Relaxed point defects in MgIn2N2 (P63/mmc)

Each is one defect in a periodic cell, named by the atoms that it adds and removes. Nearby atoms may have rearranged, and its site needn't be the most stable one. Unless it was free, the lattice is the bulk crystal's, which may come from another functional.

One N vacancy (In48Mg24N47), relaxed in r2SCAN:
119
Lattice="-9.9135 -5.7236 0 9.9135 -5.7236 0 0 0 15.3786" pbc="T T T"
Mg 0 -5.75 0.009
Mg -6.632 -5.71 0.009
Mg 6.632 -5.71 0.009
N -3.269 -9.525 1.301
N 3.269 -9.525 1.301
N -8.291 -6.654 1.301
N -4.968 -6.671 1.3
N -1.647 -6.715 1.301
N 1.647 -6.715 1.301
N 4.968 -6.671 1.3
N 8.291 -6.654 1.301
N -3.305 -3.816 1.297
N 0 -3.829 1.3
N 3.305 -3.816 1.297
In -1.577 -10.45 2.429
In 1.577 -10.45 2.429
In 0 -7.718 2.429
In -4.973 -4.76 2.443
In -1.652 -4.789 2.443
In 1.652 -4.789 2.443
In 4.973 -4.76 2.443
In -3.288 -1.898 2.443
In 3.288 -1.898 2.443
In -3.32 -7.622 2.46
In 3.32 -7.622 2.46
In 0 -1.926 2.46
In -6.612 -7.628 5.25
In 6.612 -7.628 5.25
In -4.961 -4.769 5.25
In -1.651 -4.774 5.25
In 1.651 -4.774 5.25
In 4.961 -4.769 5.25
In -3.304 -7.632 5.26
In 0 -7.627 5.251
In 3.304 -7.632 5.26
In -8.257 -4.772 5.251
In 8.257 -4.772 5.251
In 0 -1.907 5.26
N 0 -9.539 6.386
N -4.959 -6.676 6.387
N -1.653 -6.677 6.394
N 1.653 -6.677 6.394
N 4.959 -6.676 6.387
N -6.609 -3.815 6.394
N -3.305 -3.816 6.382
N 0 -3.819 6.387
N 3.305 -3.816 6.382
N 6.609 -3.815 6.394
N -1.652 -0.955 6.394
N 1.652 -0.955 6.394
Mg 0 -11.44 7.691
Mg -1.646 -8.589 7.691
Mg 1.646 -8.589 7.691
Mg -6.608 -5.724 7.688
Mg -3.304 -5.723 7.687
Mg 0 -5.722 7.688
Mg 3.304 -5.723 7.687
Mg 6.608 -5.724 7.688
Mg -4.957 -2.862 7.687
Mg -1.653 -2.861 7.687
Mg 1.653 -2.861 7.687
Mg 4.957 -2.862 7.687
N -1.648 -10.491 8.997
N 1.648 -10.491 8.997
N -3.305 -7.631 8.989
N 0 -7.636 8.997
N 3.305 -7.631 8.989
N -4.957 -4.77 8.988
N -1.652 -4.77 8.988
N 1.652 -4.77 8.988
N 4.957 -4.77 8.988
N -3.304 -1.907 8.988
N 0 -1.908 8.989
N 3.304 -1.907 8.988
In -4.956 -6.678 10.123
In -1.653 -6.678 10.121
In 1.653 -6.678 10.121
In 4.956 -6.678 10.123
In -6.609 -3.815 10.121
In -3.305 -3.816 10.122
In 0 -3.815 10.123
In 3.305 -3.816 10.122
In 6.609 -3.815 10.121
In -1.652 -0.954 10.121
In 1.652 -0.954 10.121
In 0 -9.539 10.15
In -8.25 -6.675 12.926
In -4.973 -6.668 12.927
In -1.645 -6.669 12.926
In 1.645 -6.669 12.926
In 4.973 -6.668 12.927
In 8.25 -6.675 12.926
In -6.605 -3.827 12.926
In -3.305 -3.816 12.926
In 0 -3.834 12.927
In 3.305 -3.816 12.926
In 6.605 -3.827 12.926
In 0 -9.539 12.979
N -1.64 -10.486 14.132
N 1.64 -10.486 14.132
N -3.324 -7.62 14.054
N 0 -7.646 14.132
N 3.324 -7.62 14.054
N -4.96 -4.762 14.08
N -1.657 -4.776 14.08
N 1.657 -4.776 14.08
N 4.96 -4.762 14.08
N -3.297 -1.909 14.08
N 0 -1.931 14.054
N 3.297 -1.909 14.08
Mg -1.829 -8.483 15.308
Mg 1.829 -8.483 15.308
Mg 0 -0.204 15.308
Mg -3.341 -5.698 15.367
Mg 3.341 -5.698 15.367
Mg -1.656 -2.906 15.367
Mg 1.656 -2.906 15.367
Mg -4.917 -2.843 15.367
Mg 4.917 -2.843 15.367
